Orthorhombic La2GaAl2Sn from first principles

La2GaAl2Sn was modelled from La2GaAl2Ge (P-6m2; itself a constructed crystal) by replacing Ge by Sn, then rearranging the Ga and Sn atoms into a pattern of space group Ama2.

Structure relaxed by r2SCAN in the program VASP. Relaxed separately: PBEsol (VASP) and the machine-learned potential PET-MAD-S 1.6.

Computing times, on virtual CPUs of a shared AMD EPYC server
Method | k-points | One run
r2SCAN (VASP) | 4×4×4 | 42 min on 16 CPUs
PBEsol (VASP) | 4×4×4 | 4.4 min on 16 CPUs
MS-PBEl (VASP) | 4×4×4 | 8.1 min on 16 CPUs
PET-MAD-S 1.6 | n/a | under 1 s on 1 CPU
One run is the wall time to compute the 24-atom cell from scratch, at fixed geometry with those k-points, plus any analysis of its bands, orbitals and charges, which differs between methods.

The density of states is a broadened average over interpolated bands, and can be 20% or more from the value at the Fermi level itself.

Orthorhombic, Ama2 (No. 40), with a = 9.015 Å, b = 8.896 Å, c = 15.391 Å
Al 4b (1/4, 0.011, 0.8296), 4b (1/4, 0.260, 0.0793), 4b (1/4, 0.238, 0.5876), 4b (3/4, 0.014, 0.3374)
Ga 4b (1/4, 0.496, 0.1676), 4b (1/4, 0.246, 0.9177)
Sn 4b (1/4, 0.251, 0.4158), 4b (1/4, 0.002, 0.1659)
La 8c (0.001, 0.254, 0.2496), 4a (0, 0, 0.5014), 4a (0, 0, 0.9984)

Property | Method and value
Formation energy (eV/atom) | r2SCAN gives −0.717, PBEsol gives −0.635, PET-MAD-S 1.6 gives −0.706
Volume per atom (Å³) | r2SCAN gives 25.72, PBEsol gives 24.76, PET-MAD-S 1.6 gives 25.61
Density of states within 0.4 eV of E_F (states/eV per atom) | r2SCAN gives 0.40, PBEsol gives 0.46

It has no band gap in r2SCAN, and the states at the Fermi level are mainly La d. PBEsol in the program GPAW has no result, as it didn't converge within the allowed steps.

At 0 K, PET-MAD-S 1.6 finds it unstable, with imaginary vibration at the zone centre (down to 36i cm⁻¹).